Relaxed structures: amorphous Si71La29 oxide

A learned potential made each cell by melting and quenching, and DFT then relaxed it at 0 K.

A cell of the glass, with its volume free (La10O65Si25), relaxed in r2SCAN+rVV10:
100
Lattice="11.2775 0 0 0 11.2775 0 0 0 11.2775" pbc="T T T"
O 10.559 6.754 0.033
O 3.442 7.874 0.309
O 8.322 0.538 0.414
O 9.763 2.757 0.694
O 2.1 10.764 0.698
La 5.489 3.786 0.929
Si 3.628 11.238 0.95
O 10.947 0.053 1.198
Si 10.377 7.753 1.311
O 8.995 8.579 1.277
Si 8.624 1.88 1.403
O 0.407 8.739 1.391
O 6.821 5.731 1.507
La 7.196 9.804 1.604
O 4.474 9.999 1.619
O 7.163 2.48 1.676
O 1.555 2.744 1.657
Si 3.975 8.402 1.692
Si 0.783 10.331 1.699
La 11.072 4.504 1.774
O 1.558 6.152 1.777
O 3.726 1.269 1.93
O 5.375 7.759 2.256
O 10.127 6.646 2.49
Si 2.697 2.326 2.673
Si 6.301 6.496 2.82
O 9.194 1.523 2.931
O 2.889 8.227 2.905
O 3.738 3.572 3.029
Si 1.931 6.875 3.163
O 1.369 10.509 3.169
O 5.432 5.346 3.626
O 7.324 7.275 3.767
O 7.108 10.588 3.851
O 9.092 4.033 4.009
O 0.458 4.235 4.029
O 2.977 5.964 3.992
O 2.158 1.751 4.056
Si 3.999 4.769 4.122
Si 8.795 2.397 4.222
O 0.818 7.357 4.217
La 9.537 7.102 4.605
O 7.408 1.883 4.844
O 10.407 9.42 4.753
Si 10.516 3.94 4.955
La 1.579 9.458 5.037
Si 7.251 0.264 5.126
O 10.064 2.39 5.379
Si 2.213 1.539 5.636
O 3.799 4.268 5.66
O 8.714 11.265 5.929
O 3.739 1.217 6.05
La 6.051 8.258 5.98
O 8.354 8.624 6.035
Si 9.431 9.792 5.955
O 1.218 0.365 6.114
O 3.911 9.793 6.09
O 10.359 5.018 6.184
O 6.072 11.271 6.186
O 1.645 2.92 6.337
O 6.524 6.065 6.324
O 1.613 5.626 6.506
Si 2.522 4.267 6.681
Si 4.507 11.183 6.669
O 10.778 7.405 7.032
Si 0.135 5.912 7.09
O 10.393 9.877 7.333
La 10.747 1.106 7.473
O 7.548 3.967 7.844
Si 6.652 5.379 7.764
O 6.444 8.903 8.036
O 4.47 0.098 8.271
O 2.805 4.182 8.256
O 5.171 4.941 8.289
Si 10.525 8.528 8.335
O 0.148 5.526 8.643
O 11.141 2.856 8.778
O 7.342 6.358 8.827
O 9.047 8.446 9.034
Si 4.141 4.12 9.205
O 0.542 8.377 9.222
Si 7.477 9.124 9.224
O 7.751 10.737 9.347
Si 3.837 1.049 9.419
O 2.247 1.145 9.377
O 8.259 1.985 9.387
O 4.559 2.537 9.408
Si 7.975 3.575 9.366
Si 10.941 4.242 9.529
O 10.219 0.356 9.676
O 9.34 4.457 9.75
Si 8.672 0.555 10.055
O 6.959 4.087 10.494
O 3.855 4.758 10.65
La 1.69 6.751 10.665
O 7.006 8.641 10.708
O 0.601 4.315 10.823
O 4.353 0.396 10.857
La 8.094 6.481 10.856
La 0.621 1.55 11.004

A cell of the glass, with its volume free (La10O63Si24), relaxed in r2SCAN+rVV10:
97
Lattice="11.2844 0 0 0 11.2844 0 0 0 11.2844" pbc="T T T"
O 3.174 3.962 0.05
Si 2.09 10.082 0.095
O 8.023 0.259 0.29
La 7.568 7.308 0.41
O 0.997 5.457 0.551
O 8.871 5.243 0.676
O 10.73 0.934 0.941
O 8.502 2.755 0.959
Si 3.891 6.957 1.29
O 5.588 10.579 1.287
O 4.001 1.503 1.434
O 5.361 6.31 1.357
Si 7.996 1.274 1.493
O 1.866 10.184 1.722
Si 8.439 4.161 1.833
La 4.939 3.945 1.895
O 3.916 8.432 1.868
Si 1.221 6.216 2.002
O 0.736 7.75 1.965
Si 5.17 0.645 2.125
O 6.509 1.583 2.157
O 2.841 6.074 2.281
Si 10.46 0.304 2.433
O 10.613 9.95 2.357
O 7.069 4.466 2.549
Si 0.794 9.256 2.572
O 8.911 0.729 2.733
O 7.783 7.963 2.77
O 9.677 3.931 2.866
O 0.416 5.54 3.207
La 5.524 9.037 3.253
O 4.745 0.04 3.55
O 0.239 0.893 3.452
O 3.466 3.113 3.72
Si 10.356 4.961 3.885
La 2.386 0.834 3.974
O 1.304 9.319 4.085
O 9.256 6.125 4.199
Si 8.13 7.279 4.18
O 6.604 6.866 4.735
O 4.559 5.284 4.824
Si 3.611 3.96 5.065
O 10.842 4.222 5.215
O 8.576 8.34 5.343
O 4.528 8.926 5.28
O 2.209 4.546 5.628
Si 5.627 6.056 5.751
O 1.195 2.142 5.864
Si 0.859 3.694 6.026
O 2.679 11.004 6.046
O 4.404 3.036 6.146
La 1.94 8.544 6.109
O 6.518 5.017 6.603
O 7.036 2.294 6.68
Si 5.107 8.682 6.757
O 4.935 7.041 6.877
Si 8.185 8.397 6.921
O 5.055 0.659 7.014
Si 5.455 2.224 7.039
O 6.661 9.02 7.071
Si 3.656 11.148 7.327
O 9.529 1.519 7.432
O 0.977 6.824 7.435
O 8.794 4.163 7.503
O 8.172 6.847 7.545
O 0.696 9.676 7.497
La 0.429 0.613 7.582
Si 8.37 2.551 7.582
O 0.522 4.084 7.574
Si 7.662 5.33 7.705
O 4.117 9.574 7.719
O 9.135 9.326 7.766
Si 0.735 5.523 8.325
O 2.836 0.676 8.443
O 5.314 2.892 8.551
O 7.836 2.536 9.204
O 7.023 4.983 9.202
La 10.923 8.414 9.236
O 1.971 5.191 9.339
O 10.709 5.8 9.264
Si 6.481 3.436 9.6
La 8.018 10.536 9.613
O 10.524 11.003 9.763
O 0.103 2.183 9.972
O 5.578 0.244 10.058
La 9.966 3.926 10.302
La 3.674 1.775 10.366
O 8.904 8.517 10.471
O 6.162 8.981 10.617
Si 0.011 0.753 10.738
O 1.256 8.93 10.714
O 1.594 0.308 10.888
Si 2.381 5.283 10.888
O 3.631 10.138 10.928
O 5.873 3.29 11.033
Si 5.242 10.24 10.972
O 3.236 6.663 11.103
